Crystal record: MgTl2SiSe4 (I-42m)

MgTl2SiSe4 was modelled from MgTl2SiTe4 (I-42m; itself a constructed crystal) by replacing Te by Se.

Method
Structure relaxed by HSE06 in our DFT code. Relaxed separately: r2SCAN (our DFT code) and the machine-learned potential PET-OMat-S.

Computing times, on virtual CPUs of a shared AMD EPYC server
Method | k-points | One run
HSE06 (our DFT code) | 4×4×4 | 76 s on 2 CPUs
HSE06 (VASP) | 3×3×3 | not given
r2SCAN (our DFT code) | 4×4×4 | 40 s on 1 CPU
GLLB-SC (GPAW) | 4×4×4 | not given
SCAN+rVV10 (VASP) | 4×4×4 | not given
r2SCAN0 (VASP) | 3×3×3 | not given
PET-OMat-S | n/a | under 1 s on 1 CPU
One run is the wall time to compute the 8-atom cell from scratch, at fixed geometry with those k-points, plus any analysis of its bands, orbitals and charges, which differs between methods. Semilocal runs correct the energies, forces and stresses of HSE06 (VASP) for a coarse k-mesh, and a single run's time leaves them out.

Spin-orbit coupling is left out of the properties listed below, though the crystal holds Tl.

Structure
data_MgTl2SiSe4
_symmetry_space_group_name_H-M 'I-42m'
_symmetry_Int_Tables_number 121
_cell_length_a 8.151
_cell_length_b 8.151
_cell_length_c 6.566
_cell_angle_alpha 90
_cell_angle_beta 90
_cell_angle_gamma 90
loop_
_atom_site_label
_atom_site_fract_x
_atom_site_fract_y
_atom_site_fract_z
Mg1 0 0 0
Si1 0 0 0.5
Se1 0.343 0.343 0.2143
Tl1 0 0.5 0

Stability
At 0 K, PBEsol in our DFT code finds no imaginary vibration at the zone centre, though PET-OMat-S finds a vibration that is very soft or unstable.

Properties
Property | Method and value
Band gap (eV) | HSE06 gives 1.22, r2SCAN gives 1.00
Formation energy (eV/atom) | HSE06 gives −0.749, r2SCAN gives −0.789, PET-OMat-S gives −0.667
Volume per atom (Å³) | HSE06 gives 27.26, r2SCAN gives 27.02, PET-OMat-S gives 27.82
Harmonic-mean electron mass (m_e) | r2SCAN gives 0.314

In HSE06 the gap is indirect; the valence edge is mainly Se p and Tl s. r2SCAN0 typically makes a semiconductor's gap 0.7 eV too wide. The hybrid r2SCAN0 in the program VASP disagrees on the band gap, giving 2.11 eV. LDA in the program Quantum ESPRESSO disagrees on the band gap, giving 0.31 eV.